Relaxed structures from a DFT study of these cases:
- dimethylbis(methylcyclopentadienyl)hafnium adsorbed on hydroxylated monoclinic ZrO2(-111), with 4.5 bridging OH per nm²
- the reaction O-H* + Hf(MeCp)2Me2 → O-Hf(MeCp)2Me* + CH4 (Hf(MeCp)2Me2 = dimethylbis(methylcyclopentadienyl)hafnium) on hydroxylated monoclinic ZrO2(-111), with 4.5 bridging OH per nm²
- the reaction Hf(MeCp)2Me2 → Hf(MeCp)2Me* + Me* (Hf(MeCp)2Me2 = dimethylbis(methylcyclopentadienyl)hafnium) on hydroxylated monoclinic ZrO2(-111), with 4.5 bridging OH per nm²
- the reaction O-H* + Hf(MeCp)2Me2 → O-Hf(MeCp)Me2* + MeCpH (Hf(MeCp)2Me2 = dimethylbis(methylcyclopentadienyl)hafnium) on hydroxylated monoclinic ZrO2(-111), with 4.5 bridging OH per nm²

They can include metastable forms and reference structures, such as a clean host or a free molecule. Learned potentials proposed many of the starting structures, and made any amorphous part.

A slab (C14H32HfO78Zr36), relaxed in r2SCAN+rVV10 with the first 45 atoms held:
161
Lattice="11.9703 0 0 -4.9808 11.1149 0 0 0 32.5" pbc="T T F"
H 0.136 2.003 6.001
H 6.455 5.707 6.001
H 0.808 9.414 6
H 7.439 2.71 6.131
H 1.79 6.416 6.131
H -3.862 10.115 6.135
O -0.314 2.757 6.399
O 6.005 6.461 6.4
O 0.357 10.167 6.4
O 7.946 3.331 6.665
O 2.297 7.037 6.664
O -3.355 10.739 6.665
O 10.665 0.424 7.316
O 5.014 4.129 7.315
O -0.636 7.834 7.316
O 4.15 0.677 7.63
O 8.146 0.699 7.563
Zr 9.684 2.355 7.648
O -1.501 4.382 7.631
O 2.496 4.404 7.561
Zr 4.033 6.059 7.648
O -3.154 8.109 7.562
O 4.819 8.087 7.63
Zr -1.617 9.764 7.648
Zr 3.741 2.632 8.046
Zr -1.91 6.337 8.046
Zr 4.411 10.042 8.046
Zr 6.226 0.108 8.101
Zr 0.575 3.813 8.1
Zr 6.894 7.518 8.101
O 1.75 2.014 8.175
O 8.07 5.719 8.178
O 2.42 9.424 8.178
Zr 0.501 0.4 8.405
Zr 6.821 4.106 8.405
Zr 1.17 7.811 8.405
O 5.89 2.14 8.743
O 0.24 5.845 8.743
O 6.559 9.55 8.743
O -0.659 2.231 9.026
O 5.661 5.936 9.027
O 0.01 9.641 9.027
O 8.57 3.07 9.241
O 2.919 6.775 9.241
O -2.731 10.48 9.24
O 3.798 3.009 9.989
O -1.852 6.721 9.986
O 4.465 10.424 9.993
O 6.69 0.197 10.325
O 1.037 3.898 10.314
O 7.351 7.61 10.318
O 0.242 0.317 10.545
O 6.561 4.017 10.545
O 0.912 7.725 10.547
Zr 5.564 2.029 10.846
Zr -0.087 5.734 10.844
Zr 6.222 9.447 10.856
O 4.248 0.463 11.011
O -1.406 4.171 11.002
O 4.913 7.874 11.019
Zr -0.283 2.34 11.166
Zr 6.036 6.046 11.166
Zr 0.39 9.752 11.171
Zr 8.62 3.561 11.257
Zr 2.967 7.257 11.263
Zr -2.679 10.965 11.259
O 9.742 1.732 11.419
O 4.09 5.426 11.413
O -1.556 9.136 11.421
Zr 8.437 0.156 11.603
Zr 2.775 3.862 11.586
Zr -2.877 7.57 11.579
O 1.78 1.871 11.883
O 8.093 5.587 11.874
O 2.447 9.283 11.89
O 7.306 1.995 12.119
O 1.649 5.691 12.111
O -3.995 9.409 12.107
O 4.542 2.88 12.445
O -1.112 6.58 12.44
O 5.212 10.3 12.461
O -0.209 2.858 13.182
O 6.089 6.522 13.193
O 0.438 10.246 13.199
O 8.984 3.69 13.387
O 3.336 7.343 13.391
O -2.307 11.072 13.399
O 8.086 0.043 13.713
O 2.447 3.75 13.695
O -3.203 7.458 13.682
Zr 1.528 1.778 14.015
Zr 7.841 5.491 14.019
Zr 2.196 9.181 14.023
O 0.267 0.186 14.279
Zr 7.762 2.09 14.313
O 6.588 3.883 14.271
Zr 2.117 5.786 14.331
O 0.935 7.581 14.255
Zr -3.539 9.495 14.314
Zr 4.599 3.255 14.386
Zr -1.052 6.967 14.377
Zr 5.261 10.674 14.431
O 9.842 1.559 14.701
Zr -1.355 3.559 14.757
O 4.186 5.214 14.809
Zr 4.973 7.244 14.779
O -1.463 8.924 14.799
O 6.518 8.878 14.805
Zr -0.676 10.945 14.79
O 5.841 1.49 14.871
O 0.191 5.194 14.873
O 3.317 1.754 15.123
O -2.333 5.475 15.121
O 3.994 9.138 15.083
O 0.379 2.57 15.772
O 6.71 6.273 15.77
O 1.066 9.963 15.768
O 8.667 3.121 16.037
O 2.991 6.842 16.039
O -2.666 10.528 16.048
H 0.879 3.253 16.236
H 7.222 6.905 16.284
H 1.601 10.575 16.286
H 1.874 0.185 16.421
H 8.214 3.866 16.449
H 2.543 7.606 16.423
H 11.215 0.736 16.703
C 5.614 11.099 17.178
H 8.635 1.022 17.293
C 9.22 0.14 17.51
H 7.039 9.44 17.625
C 6.045 9.852 17.719
H 1.011 1.528 17.976
H 4.507 7.145 18.219
C 3.843 10.116 18.239
C 4.945 9.23 18.349
H -0.63 3.723 18.405
H 2.865 9.944 18.666
C 4.922 7.858 18.938
C 0.78 1.374 19.02
H 8.998 2.639 19.141
H 5.925 7.522 19.204
C -0.29 3.696 19.444
H -3.392 10.454 19.444
H 0.551 4.389 19.536
Hf 10.579 0.291 19.613
C 1.08 0.224 19.795
C 0.127 2.32 19.845
H 4.302 7.816 19.833
H 8.025 1.4 19.918
C 9.016 1.868 19.92
H -1.099 4.067 20.072
H 9.141 2.378 20.881
C 0.614 0.46 21.109
C 0.017 1.739 21.133
H 3.957 9.77 21.208
C 4.992 10.109 21.329
H 5.609 9.216 21.474
H -4.308 10.887 21.936
H -0.466 2.197 21.985
H 5.044 10.683 22.26

A slab (C14H32HfO78Zr36), relaxed in r2SCAN+rVV10 with the first 45 atoms held:
161
Lattice="11.9703 0 0 -4.9808 11.1149 0 0 0 32.5" pbc="T T F"
H 0.136 2.003 6.001
H 6.455 5.707 6.001
H 0.808 9.414 6
H 7.439 2.71 6.131
H 1.79 6.416 6.131
H -3.862 10.115 6.135
O -0.314 2.757 6.399
O 6.005 6.461 6.4
O 0.357 10.167 6.4
O 7.946 3.331 6.665
O 2.297 7.037 6.664
O -3.355 10.739 6.665
O 10.665 0.424 7.316
O 5.014 4.129 7.315
O -0.636 7.834 7.316
O 4.15 0.677 7.63
O 8.146 0.699 7.563
Zr 9.684 2.355 7.648
O -1.501 4.382 7.631
O 2.496 4.404 7.561
Zr 4.033 6.059 7.648
O -3.154 8.109 7.562
O 4.819 8.087 7.63
Zr -1.617 9.764 7.648
Zr 3.741 2.632 8.046
Zr -1.91 6.337 8.046
Zr 4.411 10.042 8.046
Zr 6.226 0.108 8.101
Zr 0.575 3.813 8.1
Zr 6.894 7.518 8.101
O 1.75 2.014 8.175
O 8.07 5.719 8.178
O 2.42 9.424 8.178
Zr 0.501 0.4 8.405
Zr 6.821 4.106 8.405
Zr 1.17 7.811 8.405
O 5.89 2.14 8.743
O 0.24 5.845 8.743
O 6.559 9.55 8.743
O -0.659 2.231 9.026
O 5.661 5.936 9.027
O 0.01 9.641 9.027
O 8.57 3.07 9.241
O 2.919 6.775 9.241
O -2.731 10.48 9.24
O 3.797 3.008 9.99
O -1.852 6.721 9.986
O 4.465 10.424 9.993
O 6.691 0.197 10.325
O 1.037 3.898 10.314
O 7.351 7.61 10.318
O 0.242 0.316 10.545
O 6.561 4.017 10.545
O 0.912 7.725 10.547
Zr 5.564 2.029 10.845
Zr -0.087 5.734 10.844
Zr 6.223 9.447 10.856
O 4.249 0.463 11.012
O -1.405 4.171 11.003
O 4.913 7.874 11.019
Zr -0.283 2.34 11.166
Zr 6.036 6.046 11.165
Zr 0.39 9.751 11.171
Zr 8.62 3.561 11.256
Zr 2.967 7.256 11.263
Zr -2.679 10.965 11.259
O 9.742 1.732 11.418
O 4.09 5.426 11.412
O -1.556 9.136 11.42
Zr 8.438 0.156 11.603
Zr 2.775 3.861 11.586
Zr -2.877 7.57 11.579
O 1.781 1.871 11.883
O 8.093 5.587 11.874
O 2.447 9.282 11.889
O 7.307 1.995 12.12
O 1.648 5.691 12.111
O -3.995 9.41 12.108
O 4.543 2.88 12.445
O -1.112 6.58 12.44
O 5.213 10.3 12.461
O -0.207 2.858 13.181
O 6.089 6.521 13.193
O 0.438 10.244 13.199
O 8.983 3.691 13.387
O 3.336 7.342 13.391
O -2.307 11.072 13.399
O 8.085 0.042 13.713
O 2.448 3.749 13.695
O -3.203 7.458 13.681
Zr 1.527 1.778 14.015
Zr 7.84 5.492 14.019
Zr 2.195 9.18 14.022
O 0.268 0.185 14.28
Zr 7.763 2.09 14.312
O 6.589 3.883 14.275
Zr 2.117 5.785 14.331
O 0.935 7.58 14.257
Zr -3.539 9.494 14.314
Zr 4.599 3.255 14.387
Zr -1.052 6.967 14.377
Zr 5.261 10.673 14.431
O 9.842 1.559 14.695
Zr -1.355 3.559 14.757
O 4.186 5.213 14.809
Zr 4.972 7.243 14.779
O -1.464 8.923 14.799
O 6.519 8.878 14.807
Zr -0.677 10.945 14.791
O 5.841 1.489 14.871
O 0.191 5.193 14.872
O 3.317 1.755 15.124
O -2.333 5.475 15.121
O 3.995 9.137 15.081
O 0.377 2.569 15.774
O 6.71 6.274 15.77
O 1.066 9.963 15.768
O 8.675 3.12 16.038
O 2.993 6.842 16.04
O -2.663 10.53 16.048
H 0.88 3.249 16.238
H 7.222 6.91 16.281
H 1.601 10.577 16.284
H 1.878 0.188 16.418
H 2.546 7.607 16.423
H 8.223 3.865 16.451
H 11.193 0.759 16.712
C 5.598 11.112 17.179
H 8.6 1.002 17.277
C 9.198 0.129 17.496
H 7.046 9.475 17.635
C 6.043 9.87 17.721
H 1.001 1.501 18.017
H 4.555 7.135 18.205
C 3.833 10.098 18.219
C 4.948 9.229 18.339
H -0.656 3.705 18.374
H 2.853 9.908 18.636
C 4.942 7.859 18.929
C 0.747 1.367 19.058
H 8.96 2.641 19.085
H 5.946 7.544 19.216
C -0.331 3.697 19.418
H 0.51 4.391 19.51
H -3.443 10.451 19.534
Hf 10.528 0.3 19.613
H 4.304 7.806 19.812
C 1.023 0.229 19.858
H 7.97 1.414 19.86
C 8.961 1.882 19.875
C 0.076 2.327 19.852
H -1.149 4.08 20.026
H 9.068 2.404 20.831
C -0.069 1.767 21.145
C 0.526 0.486 21.156
H 3.877 9.774 21.172
C 4.904 10.125 21.32
H 5.524 9.239 21.496
H -0.57 2.24 21.977
H -4.416 10.927 21.996
H 4.922 10.71 22.246

A slab (C14H32HfO78Zr36), relaxed in r2SCAN+rVV10 with the first 45 atoms held:
161
Lattice="11.9703 0 0 -4.9808 11.1149 0 0 0 32.5" pbc="T T F"
H 0.136 2.003 6.001
H 6.455 5.707 6.001
H 0.808 9.414 6
H 7.439 2.71 6.131
H 1.79 6.416 6.131
H -3.862 10.115 6.135
O -0.314 2.757 6.399
O 6.005 6.461 6.4
O 0.357 10.167 6.4
O 7.946 3.331 6.665
O 2.297 7.037 6.664
O -3.355 10.739 6.665
O 10.665 0.424 7.316
O 5.014 4.129 7.315
O -0.636 7.834 7.316
O 4.15 0.677 7.63
O 8.146 0.699 7.563
Zr 9.684 2.355 7.648
O -1.501 4.382 7.631
O 2.496 4.404 7.561
Zr 4.033 6.059 7.648
O -3.154 8.109 7.562
O 4.819 8.087 7.63
Zr -1.617 9.764 7.648
Zr 3.741 2.632 8.046
Zr -1.91 6.337 8.046
Zr 4.411 10.042 8.046
Zr 6.226 0.108 8.101
Zr 0.575 3.813 8.1
Zr 6.894 7.518 8.101
O 1.75 2.014 8.175
O 8.07 5.719 8.178
O 2.42 9.424 8.178
Zr 0.501 0.4 8.405
Zr 6.821 4.106 8.405
Zr 1.17 7.811 8.405
O 5.89 2.14 8.743
O 0.24 5.845 8.743
O 6.559 9.55 8.743
O -0.659 2.231 9.026
O 5.661 5.936 9.027
O 0.01 9.641 9.027
O 8.57 3.07 9.241
O 2.919 6.775 9.241
O -2.731 10.48 9.24
O 3.798 3.016 9.986
O -1.853 6.718 9.994
O 4.467 10.42 9.988
O 6.686 0.193 10.314
O 1.031 3.906 10.32
O 7.36 7.606 10.323
O 0.241 0.313 10.545
O 6.562 4.02 10.547
O 0.911 7.726 10.545
Zr 5.562 2.03 10.844
Zr 6.233 9.438 10.844
Zr -0.096 5.742 10.857
O 4.245 0.465 11.004
O -1.406 4.169 11.019
O 4.917 7.873 11.007
Zr -0.284 2.342 11.168
Zr 6.04 6.047 11.17
Zr 0.387 9.749 11.165
Zr 8.617 3.552 11.264
Zr 2.971 7.262 11.259
Zr -2.681 10.97 11.257
O 9.741 1.721 11.414
O 4.093 5.432 11.419
O -1.558 9.141 11.42
Zr 8.424 0.157 11.584
Zr 2.774 3.866 11.58
Zr -2.864 7.565 11.602
O 1.774 1.881 11.874
O 8.099 5.578 11.889
O 2.446 9.283 11.883
O 7.298 1.987 12.11
O 1.654 5.705 12.113
O -3.994 9.403 12.116
O 4.538 2.877 12.441
O 5.208 10.286 12.44
O -1.104 6.597 12.465
O -0.229 2.825 13.197
O 6.089 6.54 13.194
O 0.459 10.264 13.186
O 8.985 3.636 13.39
O 3.344 7.371 13.394
O -2.31 11.094 13.388
O 8.096 0.046 13.691
O 2.446 3.754 13.682
O -3.211 7.456 13.711
Zr 1.523 1.786 14.017
Zr 7.844 5.474 14.02
Zr 2.198 9.19 14.02
O 0.268 0.176 14.244
Zr 7.767 2.081 14.331
O 6.584 3.876 14.261
Zr 2.114 5.793 14.315
O 0.938 7.595 14.282
Zr -3.539 9.499 14.307
Zr 4.596 3.262 14.379
Zr -1.057 6.968 14.433
Zr 5.269 10.669 14.379
O -1.458 8.966 14.736
O 9.836 1.507 14.8
Zr -1.35 3.537 14.787
O 0.199 5.183 14.83
O 4.184 5.219 14.798
Zr 4.973 7.246 14.789
Zr -0.678 10.967 14.757
O 5.839 1.487 14.864
O 6.514 8.904 14.874
O 3.318 1.769 15.121
O -2.326 5.431 15.073
O 3.991 9.173 15.12
O 0.384 2.54 15.766
O 6.715 6.266 15.761
O 1.046 9.968 15.779
O 8.655 3.135 16.035
O 3.017 6.855 16.031
O -2.665 10.545 16.04
H 0.898 3.116 16.342
H 7.254 6.894 16.255
H 1.545 10.621 16.282
H 1.854 0.186 16.423
H 8.221 3.897 16.437
H 2.585 7.633 16.402
H 0.014 7.941 16.906
H -2.6 8.458 17.09
H 1.146 4.905 17.174
C -0.727 7.268 17.326
C -2.126 7.549 17.435
H -1.05 10.267 17.888
C -0.47 6.032 17.977
C 0.854 5.361 18.125
C -2.723 6.474 18.127
H 1.649 6.065 18.373
H 8.204 6.383 18.389
C -1.709 5.551 18.46
H 1.301 9.204 18.685
H 0.821 4.591 18.895
C -0.753 10.051 18.904
H -1.844 4.638 19.022
H -3.449 10.708 19.112
C 0.475 9.477 19.326
Hf -1.238 7.75 19.721
C -1.569 10.252 20.041
C -2.919 10.891 20.048
H 2.156 0.859 20.168
H 7.948 8.143 20.302
C 0.423 9.331 20.731
C -3.187 7.661 20.82
H 0.967 6.313 20.908
H -3.533 10.519 20.868
H 8.501 6.61 20.959
H -0.523 5.396 21.11
C -0.105 6.408 21.107
C -0.839 9.792 21.166
H 1.194 8.912 21.357
H -3.12 8.117 21.813
H -0.199 6.804 22.125
H -1.199 9.785 22.184

A slab (C14H32HfO78Zr36), relaxed in r2SCAN+rVV10 with the first 45 atoms held:
161
Lattice="11.9703 0 0 -4.9808 11.1149 0 0 0 32.5" pbc="T T F"
H 0.136 2.003 6.001
H 6.455 5.707 6.001
H 0.808 9.414 6
H 7.439 2.71 6.131
H 1.79 6.416 6.131
H -3.862 10.115 6.135
O -0.314 2.757 6.399
O 6.005 6.461 6.4
O 0.357 10.167 6.4
O 7.946 3.331 6.665
O 2.297 7.037 6.664
O -3.355 10.739 6.665
O 10.665 0.424 7.316
O 5.014 4.129 7.315
O -0.636 7.834 7.316
O 4.15 0.677 7.63
O 8.146 0.699 7.563
Zr 9.684 2.355 7.648
O -1.501 4.382 7.631
O 2.496 4.404 7.561
Zr 4.033 6.059 7.648
O -3.154 8.109 7.562
O 4.819 8.087 7.63
Zr -1.617 9.764 7.648
Zr 3.741 2.632 8.046
Zr -1.91 6.337 8.046
Zr 4.411 10.042 8.046
Zr 6.226 0.108 8.101
Zr 0.575 3.813 8.1
Zr 6.894 7.518 8.101
O 1.75 2.014 8.175
O 8.07 5.719 8.178
O 2.42 9.424 8.178
Zr 0.501 0.4 8.405
Zr 6.821 4.106 8.405
Zr 1.17 7.811 8.405
O 5.89 2.14 8.743
O 0.24 5.845 8.743
O 6.559 9.55 8.743
O -0.659 2.231 9.026
O 5.661 5.936 9.027
O 0.01 9.641 9.027
O 8.57 3.07 9.241
O 2.919 6.775 9.241
O -2.731 10.48 9.24
O 3.798 3.01 9.989
O -1.852 6.721 9.985
O 4.465 10.423 9.993
O 6.69 0.196 10.324
O 1.037 3.899 10.313
O 7.35 7.61 10.317
O 0.242 0.316 10.545
O 6.561 4.017 10.546
O 0.911 7.725 10.546
Zr 5.565 2.029 10.846
Zr -0.088 5.734 10.843
Zr 6.224 9.445 10.853
O 4.248 0.464 11.012
O -1.407 4.172 11
O 4.914 7.873 11.019
Zr -0.283 2.341 11.165
Zr 6.037 6.045 11.167
Zr 0.389 9.75 11.168
Zr 8.619 3.561 11.26
Zr 2.967 7.256 11.264
Zr -2.68 10.967 11.261
O 9.742 1.73 11.42
O 4.092 5.428 11.417
O -1.559 9.138 11.418
Zr 8.435 0.156 11.601
Zr 2.775 3.863 11.585
Zr -2.878 7.571 11.577
O 1.781 1.873 11.881
O 8.091 5.586 11.877
O 2.446 9.28 11.89
O 7.308 1.993 12.12
O 1.65 5.695 12.111
O -3.999 9.408 12.113
O 4.545 2.88 12.444
O -1.113 6.589 12.435
O 5.211 10.294 12.456
O -0.202 2.867 13.172
O 6.087 6.529 13.198
O 0.438 10.236 13.196
O 8.993 3.688 13.392
O 3.333 7.35 13.401
O -2.313 11.072 13.396
O 8.085 0.037 13.71
O 2.449 3.749 13.69
O -3.206 7.461 13.676
Zr 1.527 1.795 14.018
Zr 7.842 5.495 14.027
Zr 2.191 9.18 14.024
O 0.274 0.18 14.272
Zr 7.772 2.089 14.32
O 6.594 3.876 14.263
Zr 2.111 5.776 14.339
O 0.933 7.58 14.286
Zr -3.541 9.492 14.315
Zr 4.605 3.256 14.385
Zr -1.06 6.968 14.373
Zr 5.266 10.671 14.419
O 9.838 1.54 14.721
Zr -1.341 3.577 14.756
O 0.171 5.18 14.811
O 4.185 5.213 14.801
Zr 4.971 7.236 14.783
O -1.476 8.925 14.801
O 6.51 8.885 14.826
Zr -0.679 10.948 14.782
O 5.851 1.487 14.884
O 3.328 1.752 15.108
O -2.339 5.49 15.131
O 3.981 9.147 15.119
O 0.317 2.527 15.766
O 6.699 6.248 15.755
O 1.051 9.966 15.773
O 8.683 3.124 16.042
O 2.98 6.827 16.048
O -2.629 10.563 16.049
H -0.077 1.724 16.134
H 1.552 10.629 16.261
H 1.968 0.259 16.401
H 8.233 3.88 16.438
H 7.161 6.791 16.405
H 2.485 7.575 16.401
H 6.731 10.89 16.782
H 5.04 10.278 16.862
H 10.357 0.881 17.236
C 5.767 10.977 17.294
H 8.092 0.256 17.403
H 7.689 8.39 17.89
H 6.034 7.723 17.961
H 3.513 8.695 18.126
C 7.856 0.438 18.454
H 0.734 1.593 18.487
H -2.847 10.413 18.466
H 6.77 0.376 18.574
C 6.836 8.184 18.55
H 8.159 1.461 18.675
C 3.743 9.183 19.064
C 0.787 0.871 19.289
H 7.156 7.435 19.281
C 3.552 10.559 19.34
C -3.445 10.787 19.287
Hf 6.078 10.14 19.353
H -2.671 8.26 20.123
C 4.32 8.567 20.196
H 4.588 7.525 20.279
C 0.101 0.952 20.522
C -3.638 10.129 20.526
C 4.051 10.794 20.644
H -0.551 1.753 20.835
C -2.955 8.879 20.973
H 9.022 0.63 21.157
C 4.518 9.562 21.178
C -4.534 10.92 21.285
H -2.042 9.125 21.523
H -3.588 8.285 21.635
H 4.926 9.411 22.165
H 7.099 10.7 22.288

A slab (C14H32HfO78Zr36), relaxed in r2SCAN+rVV10 with the first 45 atoms held:
161
Lattice="11.9703 0 0 -4.9808 11.1149 0 0 0 32.5" pbc="T T F"
H 0.136 2.003 6.001
H 6.455 5.707 6.001
H 0.808 9.414 6
H 7.439 2.71 6.131
H 1.79 6.416 6.131
H -3.862 10.115 6.135
O -0.314 2.757 6.399
O 6.005 6.461 6.4
O 0.357 10.167 6.4
O 7.946 3.331 6.665
O 2.297 7.037 6.664
O -3.355 10.739 6.665
O 10.665 0.424 7.316
O 5.014 4.129 7.315
O -0.636 7.834 7.316
O 4.15 0.677 7.63
O 8.146 0.699 7.563
Zr 9.684 2.355 7.648
O -1.501 4.382 7.631
O 2.496 4.404 7.561
Zr 4.033 6.059 7.648
O -3.154 8.109 7.562
O 4.819 8.087 7.63
Zr -1.617 9.764 7.648
Zr 3.741 2.632 8.046
Zr -1.91 6.337 8.046
Zr 4.411 10.042 8.046
Zr 6.226 0.108 8.101
Zr 0.575 3.813 8.1
Zr 6.894 7.518 8.101
O 1.75 2.014 8.175
O 8.07 5.719 8.178
O 2.42 9.424 8.178
Zr 0.501 0.4 8.405
Zr 6.821 4.106 8.405
Zr 1.17 7.811 8.405
O 5.89 2.14 8.743
O 0.24 5.845 8.743
O 6.559 9.55 8.743
O -0.659 2.231 9.026
O 5.661 5.936 9.027
O 0.01 9.641 9.027
O 8.57 3.07 9.241
O 2.919 6.775 9.241
O -2.731 10.48 9.24
O 3.799 3.011 9.988
O -1.852 6.721 9.986
O 4.465 10.425 9.993
O 6.691 0.196 10.324
O 1.036 3.9 10.314
O 7.35 7.61 10.318
O 0.241 0.315 10.546
O 6.561 4.018 10.546
O 0.912 7.726 10.546
Zr 5.565 2.028 10.844
Zr -0.088 5.734 10.844
Zr 6.221 9.448 10.858
O 4.248 0.464 11.008
O -1.406 4.171 11.001
O 4.913 7.873 11.016
Zr -0.284 2.34 11.165
Zr 6.037 6.046 11.166
Zr 0.389 9.752 11.169
Zr 8.619 3.562 11.259
Zr 2.968 7.259 11.262
Zr -2.68 10.965 11.259
O 9.742 1.731 11.42
O 4.091 5.428 11.417
O -1.557 9.135 11.419
Zr 8.439 0.155 11.605
Zr 2.775 3.863 11.582
Zr -2.877 7.569 11.578
O 1.781 1.873 11.878
O 8.09 5.587 11.876
O 2.446 9.283 11.89
O 7.307 1.993 12.119
O 1.649 5.695 12.109
O -3.997 9.405 12.11
O 4.542 2.878 12.442
O -1.111 6.582 12.442
O 5.207 10.292 12.464
O -0.208 2.862 13.179
O 6.089 6.533 13.195
O 0.437 10.243 13.195
O 8.987 3.692 13.389
O 3.337 7.351 13.394
O -2.303 11.069 13.391
O 8.084 0.041 13.717
O 2.447 3.752 13.688
O -3.203 7.459 13.68
Zr 1.525 1.78 14.01
Zr 7.843 5.495 14.025
Zr 2.192 9.184 14.021
O 0.268 0.184 14.235
Zr 7.763 2.092 14.314
O 6.589 3.88 14.259
Zr 2.115 5.785 14.324
O 0.932 7.585 14.262
Zr -3.546 9.491 14.313
Zr 4.6 3.258 14.38
Zr -1.055 6.969 14.38
Zr 5.268 10.684 14.437
O 9.84 1.56 14.694
Zr -1.352 3.556 14.761
O 4.182 5.216 14.803
Zr 4.973 7.241 14.78
O -1.474 8.924 14.812
O 6.511 8.889 14.827
Zr -0.684 10.948 14.782
O 5.841 1.489 14.879
O 0.191 5.196 14.872
O 3.319 1.761 15.115
O -2.331 5.474 15.124
O 3.981 9.14 15.106
O 0.389 2.571 15.768
O 6.703 6.253 15.753
O 1.05 9.965 15.771
O 8.673 3.117 16.04
O 2.971 6.829 16.043
O -2.668 10.565 16.031
H 0.897 3.265 16.203
H 1.551 10.625 16.264
H 1.88 0.239 16.377
H 8.222 3.868 16.442
H 7.166 6.803 16.397
H 2.476 7.576 16.398
H 6.596 10.908 16.691
H 4.905 10.269 16.85
H 10.251 0.892 17.146
C 5.644 10.985 17.227
H 8.011 0.34 17.505
H 7.698 8.49 17.822
H 6.082 7.744 17.966
H 3.46 8.719 18.146
H 0.656 1.559 18.182
H -2.863 10.437 18.445
C 6.877 8.263 18.515
C 7.763 0.444 18.564
H 6.683 0.313 18.677
H 8.009 1.468 18.847
C 0.727 0.945 19.068
C 3.724 9.193 19.081
C -3.486 10.882 19.209
H 7.257 7.557 19.26
Hf 6.05 10.208 19.287
C 3.516 10.559 19.397
H 4.662 7.53 20.218
C 4.367 8.567 20.17
C 0.013 1.143 20.273
H -2.703 8.465 20.309
H -0.669 1.953 20.483
C -3.698 10.353 20.507
C 4.069 10.777 20.681
C -3.016 9.159 21.09
C 0.363 0.092 21.161
H 9.049 0.604 21.211
C 4.591 9.546 21.163
H -2.122 9.463 21.641
H -3.663 8.62 21.785
H 5.053 9.384 22.125
H 6.991 11.084 22.171
